Relaxed surfaces of LaBi3S8 (Cm)

Miller indices refer to the conventional cell with roughly a = 15.8 Å, b = 4.0 Å, c = 9.0 Å, beta = 90.3°. A slab's termination, or an adsorbate's site, needn't be the most stable one. Unless it was free, the lattice is the bulk crystal's, which may come from another functional.

A (001) slab (6 Bi, 2 La and 16 S atoms), relaxed in r2SCAN+rVV10 with the first 12 atoms held:
24
Lattice="4.0469 0 0 -2.0235 7.9185 0 0 0 31.9758" pbc="T T F"
S 2.023 1.75 12.198
La 0 3.822 12.421
S 2.023 7.071 13.338
S 2.023 5.149 14.123
Bi 2.023 0.784 14.598
S 0 2.618 15.087
S 0 6.171 16.888
Bi 2.023 4.301 17.087
S 0 0.8 18.015
S 0 2.768 18.613
Bi 0 7.276 19.323
S 2.023 5.198 19.658
S 0 6.242 7.821
Bi 2.021 4.487 8.203
S 0.001 0.879 8.953
S 0 2.845 9.545
Bi 0.001 7.47 10.341
S 2.024 5.313 10.624
S 2.154 1.739 21.198
La 0.081 3.864 21.628
S -1.422 6.837 22.222
S 2.11 5.133 23.303
Bi 2.267 0.801 23.57
S 0.353 2.448 24.204

A (010) slab (18 Bi, 6 La and 48 S atoms), relaxed in r2SCAN+rVV10 with the first 24 atoms held:
72
Lattice="9.0684 0 0 0.0724 15.8368 0 0 0 25.7573" pbc="T T F"
S 6.426 0.859 11.867
S 3.686 2.704 11.867
S 7.219 2.778 11.867
Bi 1.119 3.612 11.867
S 5.311 6.185 11.867
Bi 7.715 7.141 11.867
Bi 3.378 8.546 11.867
S 0.948 9.662 11.867
La 5.56 12.031 11.867
S 2.688 13.057 11.867
S 8.232 13.223 11.867
S 2.099 15.027 11.867
Bi 3.341 0.627 13.89
S 0.912 1.743 13.89
La 5.523 4.112 13.89
S 2.652 5.138 13.89
S 8.196 5.305 13.89
S 2.063 7.109 13.89
S 6.462 8.778 13.89
S 3.722 10.622 13.89
S 7.256 10.696 13.89
Bi 1.155 11.531 13.89
S 5.347 14.104 13.89
Bi 7.751 15.059 13.89
S 7.133 2.742 7.444
S 2.499 15.08 7.362
S 5.155 6.148 7.615
S 3.37 2.68 7.661
S 0.833 9.73 7.722
La 5.506 12.503 7.901
S 2.723 13.1 7.871
S 8.194 13.227 7.948
Bi 7.36 7.157 8.007
Bi 3.107 8.725 8.037
Bi 0.953 3.591 8.06
S 6.225 1.129 8.351
Bi 3.292 0.682 9.397
La 5.515 3.922 9.535
S 7.125 10.715 9.483
Bi 0.95 11.7 9.547
S 3.683 10.729 9.591
S 2.598 5.153 9.685
S 8.104 5.351 9.68
S 0.759 1.757 9.828
Bi 7.81 15.14 9.834
S 1.962 7.099 9.871
S 6.349 8.812 9.862
S 5.356 14.23 9.973
S 5.319 6.312 15.785
S 6.313 0.893 15.895
Bi 7.774 7.222 15.923
S 0.795 9.676 15.929
S 1.998 15.017 15.886
S 2.634 13.072 16.072
S 8.14 13.27 16.077
S 3.647 2.81 16.166
Bi 0.914 3.782 16.21
La 5.551 11.841 16.222
S 7.089 2.796 16.274
Bi 3.328 8.601 16.36
S 6.261 9.047 17.406
Bi 3.071 0.806 17.72
Bi 0.989 11.51 17.698
S 8.157 5.309 17.81
Bi 7.396 15.076 17.751
La 5.47 4.585 17.857
S 2.686 5.182 17.886
S 0.796 1.811 18.035
S 3.406 10.598 18.096
S 5.191 14.067 18.143
S 7.17 10.66 18.313
S 2.463 7.162 18.395

A (001) slab (6 Bi, 2 La and 16 S atoms), relaxed in r2SCAN+rVV10 with the first 12 atoms held:
24
Lattice="4.0469 0 0 -2.0235 7.9185 0 0 0 32.1677" pbc="T T F"
S 0 6.171 12.51
Bi 2.023 4.301 12.708
S 0 0.8 13.637
S 0 2.768 14.234
Bi 0 7.276 14.945
S 2.023 5.198 15.279
S 2.023 1.709 16.888
La 0 3.781 17.111
S 2.023 7.03 18.028
S 2.023 5.108 18.813
Bi 2.023 0.742 19.288
S 0 2.576 19.778
S 2.027 0.954 7.001
S 2.027 4.929 7.755
La 0.004 2.747 7.991
Bi 0.004 7.403 9.103
S 2.027 3.987 9.633
S 0.004 0.808 10.155
S 0.016 5.855 21.535
Bi 2.044 3.971 22.185
S 0.024 0.621 22.456
S 0.018 2.405 23.52
Bi 0.017 6.976 23.8
S 2.046 5.194 24.484

A (310) slab (12 Bi, 4 La and 32 S atoms), relaxed in r2SCAN+rVV10 with the first 20 atoms held:
48
Lattice="9.0684 0 0 0.0362 9.9775 0 0 0 27.4715" pbc="T T F"
Bi 1.119 0.405 11.553
Bi 3.378 6.782 11.763
S 8.196 2.979 12.129
S 3.722 9.661 12.106
S 7.256 9.72 12.061
S 2.652 2.847 12.23
Bi 7.715 5.667 12.618
La 5.523 2.033 12.855
S 5.311 4.909 13.199
S 6.462 8.197 13.228
S 2.063 6.873 14.243
S 0.912 0.153 14.296
Bi 1.119 2.867 14.765
Bi 3.378 9.244 14.975
S 3.686 2.146 15.317
S 7.219 2.204 15.273
S 8.196 5.441 15.341
S 2.652 5.309 15.442
Bi 7.715 8.129 15.83
La 5.523 4.495 16.066
S 0.877 5.223 7.952
S 1.754 2.135 8.254
Bi 3.173 4.279 8.648
Bi 0.927 7.728 8.632
S 7.148 7.231 8.783
S 2.563 0.391 9.013
S 8.056 0.507 9.052
S 3.55 7.285 9.104
Bi 7.736 2.981 9.511
La 5.518 9.449 9.696
S 5.243 2.387 10.001
S 6.373 5.935 10.192
S 2.052 4.435 11.09
S 0.828 7.649 11.279
S 5.262 7.38 16.291
S 6.471 0.633 16.378
S 2.003 9.417 17.39
S 0.839 2.695 17.467
Bi 1.122 5.474 17.656
Bi 3.357 2.022 18.043
S 7.996 7.903 18.543
S 3.489 4.708 18.616
S 7.041 4.903 18.648
S 2.506 7.798 18.557
S 6.125 3.048 18.789
Bi 7.479 0.619 18.87
La 5.289 7.202 19.068
S 5.201 0.006 19.753

A (311) slab (12 Bi, 4 La and 32 S atoms), relaxed in r2SCAN+rVV10 with the first 22 atoms held:
48
Lattice="9.9305 0 0 -2.4408 9.6744 0 0 0 26.6028" pbc="T T F"
S 0.008 2.702 10.847
La 4.219 5.721 11.025
S 6.66 7.322 11.231
S -0.59 9.486 11.174
S 3.2 8.429 11.275
Bi -0.627 5.342 11.355
Bi 7.837 0.1 11.528
S 5.868 2.208 11.682
Bi 2.227 2.357 12.299
S -0.052 8.011 12.502
S 1.717 5.199 12.733
S 8.289 4.825 13.872
S 4.944 6.087 13.87
La 2.57 7.844 14.049
S 0.202 1.935 14.199
S 3.992 0.878 14.3
S 5.011 9.445 14.256
Bi 7.654 7.465 14.38
Bi 6.188 2.223 14.553
S 4.219 4.331 14.707
Bi 0.578 4.481 15.324
S 0.739 0.46 15.527
S 8.356 1.771 7.503
S 1.672 0.588 7.803
S 4.902 5.795 8.225
S 0.815 7.337 8.274
Bi 0.991 2.995 8.428
S 8.328 5.045 8.496
S 7.304 0.388 8.641
Bi 6.986 7.194 8.58
La 6.231 3.181 8.694
Bi 3.737 0.005 9.221
S 1.511 5.934 9.6
S 3.341 3.089 9.818
S 6.578 4.104 11.285
S -0.031 7.409 15.824
S 6.529 6.959 16.828
S 8.494 3.845 17.024
S 3.165 8.361 16.986
La 3.333 0.518 17.064
S 2.583 6.367 17.144
S 5.829 1.86 17.193
Bi 4.495 4.431 17.338
Bi 8.789 0.333 17.451
S 2.339 3.149 17.466
Bi -1.214 6.721 18.05
S 9.207 2.666 18.567
S -1.423 9.254 18.829
